Relaxed structures from a DFT study of these cases:
- bulk polar (Pca21) Hf0.5Zr0.5O2; ordered alloy, stress-free
- bulk rutile RuO2; stress-free
- a shorted capacitor of polar (Pca21) Hf0.5Zr0.5O2 (001) between O-ended RuO2(100) electrodes; 8 cation planes thick, ordered alloy, rutile RuO2 strained to fit the film, abrupt single-domain model

They can include metastable forms, forms that only their symmetry keeps from distorting, and reference structures, such as a clean host or a free molecule. Many lattices were held, and may come from another functional. Learned potentials proposed many of the starting structures, and made any amorphous part.

A periodic stack of film and electrode (24 Hf, 156 O, 30 Ru and 24 Zr atoms), relaxed in r2SCAN+rVV10 with its third lattice vector free:
234
Lattice="5.2453 0 0 0.0046 15.1053 0 -1.8769 1.0316 32.2151" pbc="T T T"
O 3.516 1.108 0.744
O 0.855 1.49 0.765
O 0.851 6.497 0.781
O 4.105 8.703 0.935
O 3.993 11.241 0.858
O 1.388 11.344 0.902
O 1.46 13.947 0.932
O 3.991 3.676 1.032
O 3.55 6.178 1.128
O 1.346 3.975 1.169
O 4.145 13.759 1.2
O 1.455 8.824 1.29
Zr 2.813 10.119 2.249
Hf 0.215 12.46 2.257
Zr 2.662 15.127 2.332
Hf 0.017 2.591 2.36
Hf -0.045 7.533 2.407
Zr 2.636 4.95 2.506
O 4.368 1.01 3.253
O 1.71 1.531 3.255
O 1.645 6.501 3.301
O 4.437 11.125 3.344
O 1.802 11.503 3.334
O 4.307 6.059 3.478
O 3.555 8.696 3.571
O 0.902 13.89 3.59
O 3.653 3.581 3.68
O 0.982 3.883 3.72
O 3.484 13.83 3.73
O 0.86 8.802 3.774
Zr 2.305 7.606 4.917
Hf 4.917 14.965 4.894
Zr 2.301 2.542 4.979
Hf 4.937 4.916 5.028
Hf 4.95 9.958 4.98
Zr 2.33 12.647 4.961
O 3.224 0.915 5.789
O 0.574 1.488 5.79
O 3.2 5.942 5.824
O 3.23 10.998 5.787
O 0.621 11.56 5.847
O 0.618 6.5 5.879
O 3.915 8.588 6.194
O 1.267 13.99 6.221
O 3.894 3.555 6.265
O 1.264 3.869 6.266
O 1.279 8.927 6.257
O 3.92 13.636 6.251
Hf -0.011 2.537 7.493
Zr 2.589 4.943 7.503
Hf -0.01 7.604 7.498
Zr 2.607 9.993 7.477
Hf 0.017 12.643 7.495
Zr 2.627 14.999 7.487
O 1.72 1.535 8.305
O 4.368 11.021 8.308
O 4.329 0.946 8.376
O 4.313 5.994 8.375
O 1.693 6.563 8.354
O 1.725 11.629 8.352
O 3.647 8.637 8.737
O 3.631 3.594 8.81
O 0.987 3.892 8.795
O 1.018 8.951 8.782
O 3.665 13.663 8.814
O 1.019 14.001 8.814
Zr 2.305 2.53 10.035
Hf -0.336 4.903 10.03
Zr 2.321 7.594 10.021
Hf -0.302 9.984 10.001
Zr 2.297 12.678 10.059
Hf -0.333 14.99 10.071
O 3.214 11.003 10.78
O 3.2 0.905 10.913
O 0.557 1.527 10.859
O 3.24 5.984 10.95
O 0.566 6.526 10.853
O 0.611 11.571 10.95
O 3.91 8.636 11.231
O 1.264 3.889 11.324
O 1.245 8.914 11.305
O 3.901 3.58 11.372
O 3.909 13.638 11.391
O 1.269 14.01 11.393
Hf -0.075 7.571 12.511
Zr 2.559 10.038 12.463
Hf -0.003 2.534 12.587
Zr 2.573 4.883 12.577
Hf 0.058 12.702 12.639
Zr 2.677 14.996 12.684
O 1.624 6.54 13.291
O 1.751 1.582 13.389
O 4.319 11.064 13.381
O 4.42 0.904 13.469
O 1.727 11.618 13.453
O 4.161 6.124 13.677
O 3.603 8.684 13.668
O 0.996 8.883 13.824
O 3.632 3.583 13.93
O 0.959 3.935 13.87
O 3.748 13.608 13.97
O 1.106 14.027 13.976
Zr 2.386 7.524 14.937
Hf -0.324 9.957 14.952
Zr 2.259 2.532 15.176
Hf -0.445 4.831 15.206
Zr 2.318 12.642 15.244
Hf -0.342 14.912 15.286
O 3.214 0.885 15.837
O 0.937 6.268 15.929
O 0.824 11.302 15.942
O 3.802 8.704 16.098
O 3.493 11.163 16.229
O 0.751 1.268 16.275
O 0.961 3.764 16.339
O 3.537 6.227 16.32
O 1.182 8.726 16.35
O 3.642 3.633 16.525
O 1.094 13.756 16.51
O 3.739 13.678 16.558
Hf -0.233 7.563 17.387
Zr 2.128 5.135 17.479
Hf -0.234 12.23 17.522
Zr 2.43 9.821 17.614
Zr 2.363 15.125 17.683
Hf 0.038 2.568 17.837
O 3.755 1.225 18.408
O 0.334 5.925 18.387
O 1.448 11.321 18.486
O 3.514 8.405 18.553
O 1.725 3.504 18.67
O 0.832 8.538 18.947
O 4.044 10.946 18.851
O -0.196 13.644 18.867
O 0.971 1.004 19.006
O 2.723 5.967 19.243
O 2.487 13.69 19.179
O -0.883 3.534 19.367
Ru 1.059 6.77 20.105
Ru -0.774 9.292 20.077
Ru 2.63 11.863 20.079
Ru 2.764 4.225 20.231
Ru 0.904 14.348 20.17
Ru -0.738 1.734 20.259
O -0.554 7.54 20.92
O 2.838 10.056 20.881
O 1.166 5.035 20.998
O 1.095 12.607 21.014
O -0.666 15.085 21.049
O 2.919 2.47 21.055
O 2.027 7.543 21.538
O 0.228 10.058 21.5
O 3.697 12.542 21.513
O 3.78 5.025 21.62
O 1.961 15.09 21.581
O 0.282 2.512 21.658
Ru 3.647 6.826 22.412
Ru 1.839 9.312 22.388
Ru 0.036 11.792 22.422
Ru 1.875 1.741 22.488
Ru 0.152 4.301 22.469
Ru 3.542 14.296 22.457
O 3.461 0.967 23.341
O 1.764 3.553 23.324
O 0.009 6.085 23.308
O 3.469 8.597 23.259
O 1.666 11.064 23.268
O -0.102 13.549 23.309
O 0.833 0.977 23.905
O -0.859 3.544 23.922
O 2.637 6.108 23.915
O 0.843 8.587 23.913
O -0.966 11.054 23.907
O 2.518 13.539 23.902
Ru -0.741 1.752 24.757
Ru 2.794 4.327 24.77
Ru 1.014 6.821 24.788
Ru -0.795 9.294 24.781
Ru 2.653 11.773 24.768
Ru 0.923 14.3 24.752
O 2.932 2.554 25.589
O 2.815 10.005 25.64
O 1.046 12.532 25.629
O -0.659 15.063 25.611
O 1.179 5.054 25.65
O -0.615 7.528 25.653
O 1.975 15.116 26.133
O 0.316 2.529 26.174
O 3.649 12.529 26.224
O -1.437 5.014 26.268
O 2.012 7.506 26.3
O 0.189 10.022 26.273
Ru 1.943 1.804 26.998
Ru 3.512 14.328 27.042
Ru 0.188 4.266 27.115
Ru 0.013 11.804 27.104
Ru 3.641 6.764 27.16
Ru 1.806 9.279 27.153
O 3.497 0.988 27.884
O -0.183 13.589 27.913
O 1.799 3.534 28
O 0.019 6.008 28.05
O 3.431 8.541 28.017
O 1.632 11.075 27.986
O 0.93 1.024 28.356
O -0.854 3.401 28.509
O 2.398 13.667 28.512
O 2.665 5.971 28.647
O 0.785 8.539 28.623
O -1.044 11.094 28.569
Ru 0.765 14.483 29.342
Ru -0.639 1.575 29.36
Ru -0.84 9.331 29.438
Ru 2.611 11.938 29.406
Ru 2.891 4.165 29.465
Ru 1.057 6.769 29.471
O 3.092 2.329 30.301
O 2.763 10.159 30.341
O 0.939 12.747 30.254
O -0.851 15.066 30.423
O -0.486 7.577 30.462
O 0.488 2.371 30.592
O 1.462 5.071 30.624
O -1.713 12.6 30.843
O -1.178 4.761 30.91
O 2.101 7.561 30.911
O 1.756 15.122 30.95
O -0.009 10.156 31.028
Zr 0.504 3.732 32.051
Hf 3.103 6.136 32.06
Zr 0.616 8.495 32.135
Hf -1.658 10.927 32.111
Hf 3.185 16.125 32.061
Zr 0.921 13.691 32.154

A periodic stack of film and electrode (24 Hf, 156 O, 30 Ru and 24 Zr atoms), relaxed in r2SCAN+rVV10 with its third lattice vector free:
234
Lattice="5.2453 0 0 0.0046 15.1053 0 -1.6485 1.137 32.2282" pbc="T T T"
Hf 0.035 9.924 0.024
Zr 2.591 12.692 0.047
O 0.808 11.681 0.596
O 0.76 1.588 0.727
O 3.541 11.048 0.72
O 3.458 1.122 0.811
O 0.728 6.605 0.793
O 3.368 6.1 0.969
O 4.001 3.705 1.053
O 4.077 8.635 1.079
O 1.389 14.097 1.115
O 1.344 4.035 1.193
O 4.072 13.723 1.213
O 1.42 8.97 1.275
Hf 0.063 2.665 2.351
Zr 2.826 10.014 2.425
Hf 0.17 12.712 2.434
Zr 2.76 15.148 2.421
Zr 2.699 4.953 2.488
Hf 0.103 7.621 2.5
O 1.936 11.715 3.118
O 1.811 1.619 3.236
O 4.575 11.045 3.228
O 4.486 1.012 3.285
O 1.804 6.619 3.293
O 4.451 6.032 3.363
O 3.762 3.61 3.705
O 1.096 3.944 3.741
O 3.802 8.666 3.691
O 3.809 13.715 3.706
O 1.158 14.038 3.713
O 1.164 9.003 3.756
Zr 2.398 2.597 4.979
Hf -0.212 4.953 5.01
Zr 2.426 7.63 4.991
Hf -0.172 9.997 4.989
Zr 2.46 12.699 4.956
Hf -0.197 15.046 4.967
O 3.308 10.998 5.7
O 0.708 11.659 5.749
O 3.306 0.926 5.761
O 0.685 1.559 5.817
O 3.301 5.961 5.8
O 0.686 6.599 5.815
O 4.025 8.638 6.241
O 4.004 3.585 6.279
O 1.367 3.948 6.279
O 1.378 8.991 6.272
O 4.028 13.671 6.262
O 1.395 14.028 6.263
Hf 0.124 2.608 7.532
Zr 2.733 4.956 7.533
Hf 0.119 7.646 7.52
Zr 2.748 10.022 7.496
Hf 0.155 12.701 7.503
Zr 2.756 15.045 7.52
O 4.524 11.029 8.248
O 4.483 0.963 8.344
O 1.866 1.605 8.305
O 4.471 6.001 8.343
O 1.852 6.634 8.301
O 1.879 11.698 8.291
O 3.791 3.61 8.829
O 1.149 3.962 8.815
O 3.794 8.663 8.758
O 1.165 9.008 8.786
O 3.816 13.685 8.818
O 1.164 14.054 8.827
Zr 2.442 7.636 10.032
Hf -0.178 10.021 10.009
Zr 2.427 2.579 10.073
Hf -0.21 4.941 10.057
Zr 2.422 12.723 10.069
Hf -0.206 15.03 10.086
O 3.318 11.017 10.736
O 0.667 1.592 10.845
O 0.674 6.596 10.826
O 3.312 0.926 10.883
O 3.335 5.989 10.893
O 0.711 11.647 10.892
O 4.028 8.665 11.244
O 1.372 3.951 11.339
O 1.364 8.978 11.301
O 4.012 3.61 11.383
O 4.021 13.669 11.39
O 1.382 14.065 11.392
Hf 0.07 7.627 12.525
Zr 2.702 10.072 12.475
Hf 0.129 2.588 12.61
Zr 2.713 4.93 12.598
Hf 0.186 12.746 12.643
Zr 2.803 15.037 12.694
O 1.792 6.619 13.275
O 4.469 11.077 13.338
O 4.552 0.935 13.44
O 1.888 1.642 13.365
O 1.885 11.692 13.392
O 4.345 6.116 13.596
O 3.746 8.707 13.688
O 1.133 8.96 13.822
O 3.782 3.611 13.933
O 1.115 3.992 13.877
O 3.884 13.642 13.963
O 1.235 14.081 13.968
Zr 2.471 7.612 14.972
Hf -0.226 10.004 14.974
Zr 2.384 2.578 15.191
Hf -0.317 4.882 15.206
Zr 2.442 12.7 15.247
Hf -0.215 14.96 15.289
O 3.321 0.915 15.812
O 1.048 6.346 15.917
O 0.889 11.42 15.868
O 3.89 8.75 16.127
O 0.849 1.352 16.231
O 3.575 11.192 16.201
O 1.083 3.833 16.34
O 3.652 6.269 16.279
O 1.261 8.826 16.338
O 3.762 3.679 16.518
O 3.866 13.716 16.547
O 1.225 13.834 16.504
Hf -0.115 7.609 17.4
Zr 2.261 5.18 17.488
Hf -0.115 12.286 17.526
Zr 2.553 9.843 17.664
Zr 2.493 15.162 17.708
Hf 0.164 2.624 17.841
O 3.886 1.277 18.391
O 0.457 5.962 18.369
O 1.575 11.381 18.454
O 3.64 8.417 18.574
O 1.858 3.549 18.663
O 4.169 10.971 18.819
O 0.975 8.583 18.925
O -0.051 13.692 18.858
O 1.1 1.059 18.981
O 2.847 6.005 19.243
O 2.635 13.738 19.174
O -0.759 3.582 19.366
Ru 1.176 6.802 20.107
Ru -0.642 9.333 20.081
Ru 2.767 11.913 20.07
Ru 2.885 4.262 20.239
Ru 1.048 14.407 20.173
Ru -0.613 1.778 20.258
O -0.427 7.581 20.929
O 2.971 10.098 20.877
O 1.282 5.069 21.005
O 1.246 12.668 21.01
O -0.524 15.135 21.049
O 3.043 2.51 21.068
O 2.151 7.577 21.531
O 0.37 10.113 21.476
O 3.841 12.599 21.503
O 3.902 5.051 21.627
O 2.103 15.144 21.587
O 0.408 2.541 21.669
Ru 3.767 6.854 22.408
Ru 1.963 9.347 22.373
Ru 0.183 11.846 22.4
Ru 2.003 1.782 22.511
Ru 0.274 4.328 22.482
Ru 3.687 14.355 22.457
O 1.893 3.593 23.341
O 0.122 6.113 23.314
O 3.579 8.621 23.252
O 1.799 11.097 23.251
O 0.033 13.604 23.315
O 3.596 1.012 23.368
O -0.828 11.059 23.833
O 0.962 1.023 23.942
O -0.727 3.575 23.945
O 2.756 6.141 23.913
O 0.953 8.617 23.893
O 2.638 13.598 23.873
Ru 2.82 11.822 24.707
Ru -0.615 1.787 24.804
Ru 2.926 4.374 24.787
Ru 1.13 6.857 24.782
Ru -0.682 9.331 24.76
Ru 1.058 14.34 24.778
O 1.222 12.548 25.542
O 3.059 2.608 25.614
O 1.305 5.098 25.662
O -0.496 7.58 25.657
O 2.942 10.072 25.655
O -0.55 15.089 25.678
O -1.224 12.63 25.944
O 0.448 2.573 26.213
O 0.302 10.084 26.234
O 2.099 15.178 26.177
O -1.306 5.074 26.285
O 2.126 7.548 26.278
Ru 2.082 1.856 27.025
Ru 0.322 4.324 27.14
Ru 1.888 9.298 27.147
Ru 0.138 11.861 27.065
Ru 3.755 6.829 27.168
Ru 3.608 14.318 27.153
O 2.479 12.823 27.446
O 3.659 1.018 27.89
O 1.942 3.606 28.024
O 3.506 8.606 28.038
O 0.021 13.681 27.969
O 0.125 6.066 28.075
O 1.497 10.938 28.137
O 1.088 1.14 28.436
O -0.719 3.464 28.534
O -1.007 11.193 28.495
O 0.814 8.593 28.6
O 2.77 6.056 28.657
O 2.827 14.086 29.113
Ru 2.579 12.13 29.194
Ru -0.492 1.665 29.415
Ru -0.775 9.491 29.438
Ru 3.034 4.259 29.494
Ru 1.151 6.869 29.479
Ru 0.928 14.634 29.488
O 3.222 2.412 30.327
O 2.874 10.611 30.398
O 1.093 12.884 30.357
O -0.396 7.688 30.509
O -0.709 15.17 30.561
O 0.615 2.516 30.653
O 1.628 5.231 30.67
O 2.225 7.785 30.849
O -1.038 4.889 30.93
O 0.01 10.303 31.046
O 1.819 15.28 31.115
Hf 3.25 6.345 32.005
Hf 3.342 1.162 32.114
Zr 0.686 3.871 32.071
Zr 0.73 8.64 32.104
